Relaxed structures from a DFT study of Ta(CH3O)3(NH) adsorbed on N-terminated ε-TaN(10-11)

They can include metastable forms and reference structures, such as a clean host or a free molecule. Learned potentials proposed many of the starting structures, and made any amorphous part.

A slab (C3H10N49O3Ta49), relaxed in rev-vdW-DF2 with the first 56 atoms held:
114
Lattice="10.7408 0 0 0 10.4199 0 0 0 27.5" pbc="T T F"
N 3.712 1.023 6
N 9.083 3.628 6
N 3.712 6.233 6
N 9.083 8.838 6
Ta 5.541 0 6.553
Ta 0.17 2.605 6.553
Ta 5.541 5.21 6.553
Ta 0.17 7.815 6.553
Ta 2.224 0 6.961
N 7.594 0.559 6.961
Ta 7.594 2.605 6.961
N 2.224 3.164 6.961
Ta 2.224 5.21 6.961
N 7.594 5.769 6.961
Ta 7.594 7.815 6.961
N 2.224 8.374 6.961
Ta 9.648 0 7.369
Ta 4.277 2.605 7.369
Ta 9.648 5.21 7.369
Ta 4.277 7.815 7.369
N 0.735 1.023 7.922
N 6.106 3.628 7.922
N 0.735 6.233 7.922
N 6.106 8.838 7.922
N 5.292 1.023 8.447
N 10.662 3.628 8.447
N 5.292 6.233 8.447
N 10.662 8.838 8.447
Ta 7.12 0 9
Ta 1.75 2.605 9
Ta 7.12 5.21 9
Ta 1.75 7.815 9
Ta 3.803 0 9.408
N 9.174 0.559 9.408
Ta 9.174 2.605 9.408
N 3.803 3.164 9.408
Ta 3.803 5.21 9.408
N 9.174 5.769 9.408
Ta 9.174 7.815 9.408
N 3.803 8.374 9.408
Ta 0.486 0 9.816
Ta 5.857 2.605 9.816
Ta 0.486 5.21 9.816
Ta 5.857 7.815 9.816
N 2.315 1.023 10.369
N 7.685 3.628 10.369
N 2.315 6.233 10.369
N 7.685 8.838 10.369
N 6.872 1.023 10.894
N 1.501 3.628 10.894
N 6.872 6.233 10.894
N 1.501 8.838 10.894
Ta 8.7 0 11.447
Ta 3.33 2.605 11.447
Ta 8.7 5.21 11.447
Ta 3.33 7.815 11.447
N 0.018 0.556 11.849
N 5.378 3.149 11.844
N 0.012 5.785 11.85
Ta 5.398 10.394 11.849
Ta 0.025 2.599 11.853
Ta 5.384 5.194 11.853
Ta 0.017 7.818 11.86
N 5.386 8.355 11.867
Ta 7.435 2.595 12.26
Ta 2.067 5.206 12.281
Ta 7.444 7.821 12.275
Ta 2.076 10.416 12.266
N 3.916 1.009 12.787
N 9.27 3.626 12.786
N 3.897 6.224 12.812
N 9.269 8.839 12.803
N 8.425 1.015 13.327
N 3.059 3.59 13.348
N 3.035 8.806 13.338
N 8.393 6.209 13.369
Ta 10.342 0.029 13.917
Ta 4.987 2.588 13.916
Ta 10.264 5.221 13.88
Ta 4.987 7.799 13.942
Ta 6.834 5.158 14.232
Ta 6.886 0 14.275
N 1.659 0.594 14.32
Ta 1.516 2.595 14.286
N 7.01 3.147 14.334
N 1.587 5.791 14.302
N 7.014 8.408 14.328
Ta 1.554 7.87 14.393
Ta 3.734 0.019 14.597
Ta 9.103 2.641 14.591
Ta 3.718 5.142 14.696
Ta 9.087 7.859 14.669
N 5.403 6.156 15.148
N 10.737 8.884 15.128
N 5.385 0.957 15.165
N 0.022 3.633 15.275
N 9.891 6.211 15.802
H 9.126 5.664 16.228
Ta 1.05 5.205 16.292
O 1.572 7.211 16.544
O 3.142 5.132 16.686
H 1.454 9.035 17.514
H 3.823 6.895 17.581
C 1.073 8.007 17.617
H 10.714 8.041 17.606
C 3.788 5.813 17.774
H 4.812 5.427 17.86
H 10.328 2.624 17.991
O 0.629 4.401 17.956
H 1.421 7.579 18.572
C 0.022 3.365 18.686
H 3.227 5.606 18.699
H 0.768 2.862 19.321
H 9.965 3.774 19.326

A slab (C3H10N49O3Ta49), relaxed in rev-vdW-DF2 with the first 56 atoms held:
114
Lattice="10.7408 0 0 0 10.4199 0 0 0 27.5" pbc="T T F"
N 3.712 1.023 6
N 9.083 3.628 6
N 3.712 6.233 6
N 9.083 8.838 6
Ta 5.541 0 6.553
Ta 0.17 2.605 6.553
Ta 5.541 5.21 6.553
Ta 0.17 7.815 6.553
Ta 2.224 0 6.961
N 7.594 0.559 6.961
Ta 7.594 2.605 6.961
N 2.224 3.164 6.961
Ta 2.224 5.21 6.961
N 7.594 5.769 6.961
Ta 7.594 7.815 6.961
N 2.224 8.374 6.961
Ta 9.648 0 7.369
Ta 4.277 2.605 7.369
Ta 9.648 5.21 7.369
Ta 4.277 7.815 7.369
N 0.735 1.023 7.922
N 6.106 3.628 7.922
N 0.735 6.233 7.922
N 6.106 8.838 7.922
N 5.292 1.023 8.447
N 10.662 3.628 8.447
N 5.292 6.233 8.447
N 10.662 8.838 8.447
Ta 7.12 0 9
Ta 1.75 2.605 9
Ta 7.12 5.21 9
Ta 1.75 7.815 9
Ta 3.803 0 9.408
N 9.174 0.559 9.408
Ta 9.174 2.605 9.408
N 3.803 3.164 9.408
Ta 3.803 5.21 9.408
N 9.174 5.769 9.408
Ta 9.174 7.815 9.408
N 3.803 8.374 9.408
Ta 0.486 0 9.816
Ta 5.857 2.605 9.816
Ta 0.486 5.21 9.816
Ta 5.857 7.815 9.816
N 2.315 1.023 10.369
N 7.685 3.628 10.369
N 2.315 6.233 10.369
N 7.685 8.838 10.369
N 6.872 1.023 10.894
N 1.501 3.628 10.894
N 6.872 6.233 10.894
N 1.501 8.838 10.894
Ta 8.7 0 11.447
Ta 3.33 2.605 11.447
Ta 8.7 5.21 11.447
Ta 3.33 7.815 11.447
N 0.012 0.575 11.85
Ta 5.398 5.184 11.849
N 0.018 5.766 11.849
N 5.378 8.359 11.844
Ta 0.017 2.608 11.86
N 5.386 3.146 11.867
Ta 0.025 7.809 11.853
Ta 5.384 10.404 11.853
Ta 7.444 2.611 12.275
Ta 2.076 5.207 12.266
Ta 7.435 7.805 12.26
Ta 2.067 10.416 12.281
N 3.898 1.014 12.812
N 9.269 3.629 12.803
N 3.916 6.219 12.787
N 9.27 8.835 12.786
N 3.036 3.596 13.338
N 8.425 6.225 13.327
N 3.06 8.8 13.348
N 8.393 0.999 13.369
Ta 10.264 0.011 13.88
Ta 4.987 2.588 13.942
Ta 10.342 5.239 13.917
Ta 4.987 7.798 13.916
Ta 6.834 10.368 14.233
N 1.587 0.581 14.302
N 7.014 3.198 14.328
Ta 6.886 5.21 14.275
N 1.658 5.804 14.32
Ta 1.516 7.805 14.286
N 7.01 8.356 14.334
Ta 1.554 2.66 14.393
Ta 3.734 5.229 14.597
Ta 9.103 7.851 14.591
Ta 9.086 2.649 14.669
Ta 3.718 10.352 14.696
N 5.403 0.946 15.148
N 10.737 3.674 15.127
N 5.385 6.167 15.165
N 0.022 8.843 15.274
N 9.891 1.001 15.802
H 9.126 0.452 16.226
Ta 1.05 10.415 16.292
O 1.571 2.001 16.544
O 3.142 10.342 16.685
H 1.442 3.826 17.512
H 3.815 1.686 17.584
C 1.067 2.796 17.616
H 10.707 2.824 17.604
C 3.787 0.603 17.774
H 4.814 0.222 17.856
H 10.343 7.816 17.959
O 0.628 9.602 17.951
H 1.416 2.37 18.571
H 3.229 0.39 18.699
C 0.02 8.556 18.665
H 0.761 8.055 19.308
H 9.951 8.953 19.297

A slab (C3H10N49O3Ta49), relaxed in rev-vdW-DF2 with the first 56 atoms held:
114
Lattice="10.7408 0 0 0 10.4199 0 0 0 27.5" pbc="T T F"
N 3.712 1.023 6
N 9.083 3.628 6
N 3.712 6.233 6
N 9.083 8.838 6
Ta 5.541 0 6.553
Ta 0.17 2.605 6.553
Ta 5.541 5.21 6.553
Ta 0.17 7.815 6.553
Ta 2.224 0 6.961
N 7.594 0.559 6.961
Ta 7.594 2.605 6.961
N 2.224 3.164 6.961
Ta 2.224 5.21 6.961
N 7.594 5.769 6.961
Ta 7.594 7.815 6.961
N 2.224 8.374 6.961
Ta 9.648 0 7.369
Ta 4.277 2.605 7.369
Ta 9.648 5.21 7.369
Ta 4.277 7.815 7.369
N 0.735 1.023 7.922
N 6.106 3.628 7.922
N 0.735 6.233 7.922
N 6.106 8.838 7.922
N 5.292 1.023 8.447
N 10.662 3.628 8.447
N 5.292 6.233 8.447
N 10.662 8.838 8.447
Ta 7.12 0 9
Ta 1.75 2.605 9
Ta 7.12 5.21 9
Ta 1.75 7.815 9
Ta 3.803 0 9.408
N 9.174 0.559 9.408
Ta 9.174 2.605 9.408
N 3.803 3.164 9.408
Ta 3.803 5.21 9.408
N 9.174 5.769 9.408
Ta 9.174 7.815 9.408
N 3.803 8.374 9.408
Ta 0.486 0 9.816
Ta 5.857 2.605 9.816
Ta 0.486 5.21 9.816
Ta 5.857 7.815 9.816
N 2.315 1.023 10.369
N 7.685 3.628 10.369
N 2.315 6.233 10.369
N 7.685 8.838 10.369
N 6.872 1.023 10.894
N 1.501 3.628 10.894
N 6.872 6.233 10.894
N 1.501 8.838 10.894
Ta 8.7 0 11.447
Ta 3.33 2.605 11.447
Ta 8.7 5.21 11.447
Ta 3.33 7.815 11.447
N 5.38 3.147 11.839
N 0.015 0.561 11.851
Ta 0.031 2.595 11.863
Ta 5.381 5.195 11.853
N 0.006 5.767 11.861
Ta 0.025 7.807 11.858
N 5.388 8.359 11.865
Ta 5.399 10.395 11.851
Ta 2.069 0 12.268
Ta 7.436 2.595 12.257
Ta 2.058 5.207 12.283
Ta 7.437 7.82 12.27
N 3.91 1.005 12.782
N 9.277 3.633 12.789
N 3.894 6.236 12.792
N 9.278 8.838 12.793
N 8.425 1.014 13.327
N 3.066 3.58 13.327
N 3.033 8.811 13.332
N 8.389 6.22 13.389
Ta 10.338 0.017 13.925
Ta 4.988 2.581 13.904
Ta 10.245 5.227 13.897
Ta 4.98 7.808 13.931
Ta 6.833 5.149 14.222
Ta 6.896 0.004 14.281
N 1.645 0.579 14.328
N 7.011 3.144 14.319
N 1.6 5.769 14.341
N 6.996 8.404 14.329
Ta 1.592 2.567 14.374
Ta 1.573 7.857 14.393
Ta 3.732 0.021 14.594
Ta 9.097 2.637 14.578
Ta 3.758 5.143 14.646
Ta 9.063 7.928 14.633
N 5.384 0.976 15.166
N 5.383 6.147 15.164
N 0.021 8.851 15.162
N 10.722 3.646 15.33
O 9.733 6.258 15.877
N 2.716 3.834 16.089
Ta 1.14 5.012 16.275
O 1.736 7 16.483
H 7.755 6.236 16.626
H 3.209 3.252 16.768
C 8.78 5.918 16.905
H 8.769 4.827 17.069
H 2.549 8.583 17.517
C 1.722 7.858 17.618
H 0.772 8.415 17.662
H 9.066 6.429 17.839
O 0.672 4.864 18.112
H 1.867 7.269 18.538
C 0.332 4.915 19.468
H 10.176 4.301 19.658
H 0.12 5.952 19.779
H 1.16 4.527 20.084

A slab (C3H10N49O3Ta49), relaxed in rev-vdW-DF2 with the first 56 atoms held:
114
Lattice="10.7408 0 0 0 10.4199 0 0 0 27.5" pbc="T T F"
N 3.712 1.023 6
N 9.083 3.628 6
N 3.712 6.233 6
N 9.083 8.838 6
Ta 5.541 0 6.553
Ta 0.17 2.605 6.553
Ta 5.541 5.21 6.553
Ta 0.17 7.815 6.553
Ta 2.224 0 6.961
N 7.594 0.559 6.961
Ta 7.594 2.605 6.961
N 2.224 3.164 6.961
Ta 2.224 5.21 6.961
N 7.594 5.769 6.961
Ta 7.594 7.815 6.961
N 2.224 8.374 6.961
Ta 9.648 0 7.369
Ta 4.277 2.605 7.369
Ta 9.648 5.21 7.369
Ta 4.277 7.815 7.369
N 0.735 1.023 7.922
N 6.106 3.628 7.922
N 0.735 6.233 7.922
N 6.106 8.838 7.922
N 5.292 1.023 8.447
N 10.662 3.628 8.447
N 5.292 6.233 8.447
N 10.662 8.838 8.447
Ta 7.12 0 9
Ta 1.75 2.605 9
Ta 7.12 5.21 9
Ta 1.75 7.815 9
Ta 3.803 0 9.408
N 9.174 0.559 9.408
Ta 9.174 2.605 9.408
N 3.803 3.164 9.408
Ta 3.803 5.21 9.408
N 9.174 5.769 9.408
Ta 9.174 7.815 9.408
N 3.803 8.374 9.408
Ta 0.486 0 9.816
Ta 5.857 2.605 9.816
Ta 0.486 5.21 9.816
Ta 5.857 7.815 9.816
N 2.315 1.023 10.369
N 7.685 3.628 10.369
N 2.315 6.233 10.369
N 7.685 8.838 10.369
N 6.872 1.023 10.894
N 1.501 3.628 10.894
N 6.872 6.233 10.894
N 1.501 8.838 10.894
Ta 8.7 0 11.447
Ta 3.33 2.605 11.447
Ta 8.7 5.21 11.447
Ta 3.33 7.815 11.447
N 0.019 0.568 11.817
Ta 5.385 5.204 11.845
Ta 0.008 2.604 11.859
N 5.386 3.162 11.861
N 0.011 5.76 11.865
Ta 0.022 7.801 11.861
N 5.382 8.376 11.857
Ta 5.393 10.414 11.852
Ta 7.446 2.616 12.278
Ta 2.061 5.209 12.267
Ta 7.439 7.815 12.27
Ta 2.078 10.41 12.254
N 3.917 1.023 12.794
N 9.258 3.634 12.821
N 3.896 6.234 12.791
N 9.272 8.83 12.797
N 8.433 0.986 13.312
N 3.039 3.609 13.336
N 3.025 8.798 13.345
N 8.425 6.214 13.371
Ta 10.356 5.174 13.943
Ta 4.957 7.849 13.926
Ta 10.356 10.417 13.856
Ta 4.983 2.628 13.951
N 1.649 0.579 14.269
Ta 1.495 2.586 14.257
N 6.974 3.234 14.285
Ta 6.84 5.222 14.252
N 1.617 5.812 14.321
Ta 1.452 7.832 14.298
N 6.971 8.41 14.292
Ta 6.943 0.016 14.392
Ta 3.739 0.037 14.601
Ta 3.713 5.253 14.594
Ta 9.08 2.457 14.688
Ta 9.018 7.852 14.673
N 5.342 1.001 15.186
N 10.737 3.524 15.162
N 5.352 6.201 15.16
N 10.737 8.905 15.261
N 8.081 1.21 16.055
Ta 9.414 10.154 16.632
H 7.364 1.555 16.708
O 8.691 8.174 16.7
H 2.141 10.369 16.946
H 1.762 1.712 17.019
H 6.644 7.936 17.082
O 0.211 0.434 17.512
C 1.574 0.732 17.5
H 7.704 6.551 17.5
C 7.617 7.647 17.506
O 8.456 10.249 18.331
H 1.956 0.767 18.533
H 7.721 8.047 18.521
H 7.699 1.7 18.859
C 8.293 0.862 19.272
H 9.276 1.262 19.583
H 7.766 0.477 20.16
